Relaxed point defects in GeSi (F-43m)

Each is one defect in a periodic cell, named by the atoms that it adds and removes. Nearby atoms may have rearranged, and its site needn't be the most stable one. Unless it was free, the lattice is the bulk crystal's, which may come from another functional.

One Si vacancy (Ge32Si31, net moment 0.5 μB), relaxed in r2SCAN:
63
Lattice="0 11.0902 0 -11.0902 0 0 0 0 11.0902" pbc="T T T"
Ge -5.552 0.002 0.002
Ge -2.766 2.771 0.002
Ge -11.089 5.538 0.002
Ge -8.319 8.325 0.002
Ge -10.993 0.097 0.097
Ge -8.415 2.676 0.097
Si -4.159 1.386 1.386
Si -6.967 4.123 1.381
Si -1.35 4.123 1.391
Si -9.704 6.931 1.386
Si -4.159 6.931 1.386
Si -6.967 9.74 1.391
Si -1.35 9.74 1.381
Ge -8.415 0.097 2.676
Ge -10.993 2.676 2.676
Ge -2.766 0.002 2.771
Ge -5.552 2.771 2.771
Ge -8.319 5.538 2.771
Ge -2.762 5.534 2.775
Ge -11.089 8.325 2.771
Ge -5.556 8.328 2.775
Si -6.967 1.381 4.123
Si -1.35 1.391 4.123
Si -9.709 4.123 4.123
Si -9.699 9.74 4.123
Si -4.158 4.154 4.154
Si -6.936 6.932 4.154
Si -1.382 6.93 4.154
Si -4.16 9.708 4.154
Ge -11.089 0.002 5.538
Ge -8.319 2.771 5.538
Ge -2.762 2.775 5.534
Ge -5.546 5.545 5.545
Ge -0.003 5.534 5.534
Ge -8.315 8.328 5.534
Ge -2.772 8.318 5.545
Ge -5.556 11.088 5.534
Si -9.704 1.386 6.931
Si -4.159 1.386 6.931
Si -6.936 4.154 6.932
Si -1.382 4.154 6.93
Si -9.704 6.931 6.931
Si -4.159 6.931 6.931
Si -6.936 9.708 6.93
Si -1.382 9.708 6.932
Ge -8.319 0.002 8.325
Ge -11.089 2.771 8.325
Ge -5.556 2.775 8.328
Ge -8.315 5.534 8.328
Ge -2.772 5.545 8.318
Ge -5.546 8.318 8.318
Ge -0.003 8.328 8.328
Ge -2.762 11.088 8.328
Si -6.967 1.391 9.74
Si -1.35 1.381 9.74
Si -9.699 4.123 9.74
Si -4.16 4.154 9.708
Si -6.936 6.93 9.708
Si -1.382 6.932 9.708
Si -9.709 9.74 9.74
Si -4.158 9.708 9.708
Ge -5.556 5.534 11.088
Ge -2.762 8.328 11.088
